Relaxed structures: Fm-3m PbF2(111) on C2/m As2Te3(001)

4 cells of PbF2(111) on 2 of As2Te3(001), with [10-1] along [010]; the film is strained by +1.5% and −3.5% in the plane and +1.3% along its normal. The learned potential PET-MAD placed the film on the substrate, for up to three pairs of terminations. DFT then relaxed up to 6 Å on each side of the interface, with the rest of the substrate held and the rest of the film rigid, and the same atoms of each slab alone.

The interface (24 As, 48 F, 24 Pb and 36 Te atoms), relaxed in r2SCAN+rVV10:
132
Lattice="4.0217 0 0 0 14.6534 0 0 0 64" pbc="T T F"
As 2.025 6.978 7.295
As 0.015 14.304 7.295
Te 0.003 2.103 8.142
Te 2.014 9.429 8.142
Te 0.014 5.908 8.732
Te 2.025 13.234 8.732
As 2.007 1.299 10.111
As 4.018 8.626 10.111
Te 2.012 3.805 11.208
Te 0.001 11.132 11.208
Te 4.02 0.297 11.864
Te 2.009 7.623 11.864
As 0 2.824 12.96
As 2.011 10.151 12.96
Te 0 5.442 14.42
Te 2.011 12.769 14.42
Te 2.011 1.92 14.892
Te 0 9.246 14.892
As 2.011 4.353 15.918
As 0 11.679 15.918
As 0 0.545 17.172
As 2.011 7.871 17.172
Te 0 2.978 18.198
Te 2.011 10.305 18.198
Te 0 6.782 18.67
Te 2.011 14.108 18.67
As 2.011 2.074 20.129
As 0 9.4 20.129
Te 2.011 4.606 21.215
Te 0 11.932 21.215
Te 0 1.101 21.864
Te 2.011 8.428 21.864
As 0 3.634 22.95
As 2.011 10.96 22.95
Te 0 6.252 24.41
Te 2.011 13.579 24.41
Te 2.011 2.729 24.881
Te 0 10.056 24.881
As 2.011 5.162 25.907
As 0 12.489 25.907
As 0 1.354 27.161
As 2.011 8.681 27.161
Te 0 3.788 28.188
Te 2.011 11.114 28.188
Te 2.011 0.265 28.659
Te 0 7.591 28.659
As 2.011 2.883 30.119
As 0 10.21 30.119
Te 1.952 5.373 31.27
Te 0.059 12.696 31.285
Te 0.003 1.856 31.826
Te 2.011 9.191 31.828
As 4 4.321 32.977
As 2.036 11.652 32.995
Te 3.94 7.035 34.214
Te 2.103 14.368 34.255
Te 1.933 3.518 34.939
Te 0.082 10.842 34.95
As 1.911 6.002 35.704
As 0.109 13.321 35.735
F 0.929 1.077 37.975
F 0.967 8.411 37.979
F 2.849 12.061 38.021
F 3.057 4.733 38.055
Pb 0.985 3.462 38.714
Pb 0.901 10.796 38.706
Pb 2.936 14.509 38.744
Pb 2.979 7.181 38.751
F 2.993 2.232 39.659
F 0.999 5.936 39.67
F 2.907 9.573 39.669
F 0.893 13.261 39.659
F 0.959 3.544 41.197
F 2.97 7.206 41.219
F 0.938 10.859 41.197
F 2.946 14.522 41.208
Pb 2.967 2.286 42.141
Pb 0.956 5.944 42.142
Pb 0.94 13.264 42.137
Pb 2.952 9.616 42.153
F 0.948 1.033 43.03
F 2.958 4.697 43.03
F 0.948 8.36 43.03
F 2.958 12.023 43.03
F 2.962 2.301 44.716
F 0.951 5.965 44.716
F 2.962 9.628 44.716
F 0.951 13.291 44.716
Pb 0.95 1.059 45.599
Pb 2.961 4.722 45.599
Pb 0.95 8.385 45.599
Pb 2.961 12.049 45.599
F 0.948 3.475 46.476
F 2.958 7.139 46.476
F 0.948 10.802 46.476
F 2.958 14.465 46.476
F 0.951 1.08 48.163
F 2.962 4.744 48.163
F 0.951 8.407 48.163
F 2.962 12.07 48.163
Pb 0.95 3.501 49.045
Pb 2.961 7.164 49.045
Pb 0.95 10.827 49.045
Pb 2.961 14.491 49.045
F 2.958 2.254 49.922
F 0.948 5.918 49.922
F 2.958 9.581 49.922
F 0.948 13.244 49.922
F 0.951 3.522 51.609
F 2.962 7.186 51.609
F 0.951 10.849 51.609
F 2.962 14.512 51.609
Pb 2.958 2.275 52.509
Pb 0.947 5.938 52.509
Pb 2.958 9.601 52.509
Pb 0.947 13.265 52.509
F 0.948 1.024 53.449
F 2.959 4.687 53.449
F 0.948 8.35 53.449
F 2.959 12.014 53.449
F 2.961 2.312 54.985
F 0.95 5.975 54.985
F 2.961 9.639 54.985
F 0.95 13.302 54.985
Pb 0.947 1.072 55.937
Pb 2.957 4.735 55.937
Pb 0.947 8.398 55.937
Pb 2.957 12.062 55.937
F 0.952 3.497 56.649
F 2.963 7.16 56.649
F 0.952 10.823 56.649
F 2.963 14.487 56.649

The strained slab of Fm-3m PbF2(111) alone (48 F and 24 Pb atoms), relaxed in r2SCAN+rVV10:
72
Lattice="4.0217 0 0 0 14.6534 0 0 0 32" pbc="T T F"
F 0.949 1.058 6.711
F 2.96 4.72 6.711
F 0.949 8.385 6.714
F 2.958 12.049 6.711
Pb 0.947 3.486 7.419
Pb 2.958 7.149 7.419
Pb 0.947 10.814 7.42
Pb 2.958 14.477 7.418
F 2.958 2.238 8.352
F 0.948 5.901 8.353
F 2.96 9.565 8.352
F 0.948 13.228 8.353
F 0.949 3.531 9.878
F 2.96 7.192 9.878
F 0.946 10.858 9.878
F 2.959 14.519 9.878
Pb 2.96 2.275 10.824
Pb 0.949 5.939 10.825
Pb 2.958 9.601 10.823
Pb 0.948 13.265 10.825
F 0.949 1.027 11.711
F 2.959 4.69 11.711
F 0.949 8.353 11.711
F 2.959 12.017 11.711
F 2.963 2.295 13.398
F 0.952 5.958 13.398
F 2.963 9.622 13.398
F 0.952 13.285 13.398
Pb 0.951 1.052 14.28
Pb 2.962 4.715 14.28
Pb 0.951 8.379 14.28
Pb 2.962 12.042 14.28
F 0.949 3.469 15.157
F 2.959 7.132 15.157
F 0.949 10.796 15.157
F 2.959 14.459 15.157
F 0.952 1.074 16.844
F 2.963 4.737 16.844
F 0.952 8.4 16.844
F 2.963 12.064 16.844
Pb 0.951 3.494 17.726
Pb 2.962 7.158 17.726
Pb 0.951 10.821 17.726
Pb 2.962 14.484 17.726
F 2.959 2.248 18.603
F 0.949 5.911 18.603
F 2.959 9.574 18.603
F 0.949 13.238 18.603
F 0.952 3.516 20.29
F 2.963 7.179 20.29
F 0.952 10.843 20.29
F 2.963 14.506 20.29
Pb 2.959 2.268 21.19
Pb 0.948 5.931 21.19
Pb 2.959 9.595 21.19
Pb 0.948 13.258 21.19
F 0.949 1.017 22.13
F 2.96 4.68 22.13
F 0.949 8.344 22.13
F 2.96 12.007 22.13
F 2.962 2.305 23.666
F 0.951 5.969 23.666
F 2.962 9.632 23.666
F 0.951 13.295 23.666
Pb 0.948 1.065 24.618
Pb 2.958 4.729 24.618
Pb 0.948 8.392 24.618
Pb 2.958 12.055 24.618
F 0.953 3.49 25.331
F 2.964 7.154 25.331
F 0.953 10.817 25.331
F 2.964 14.48 25.331
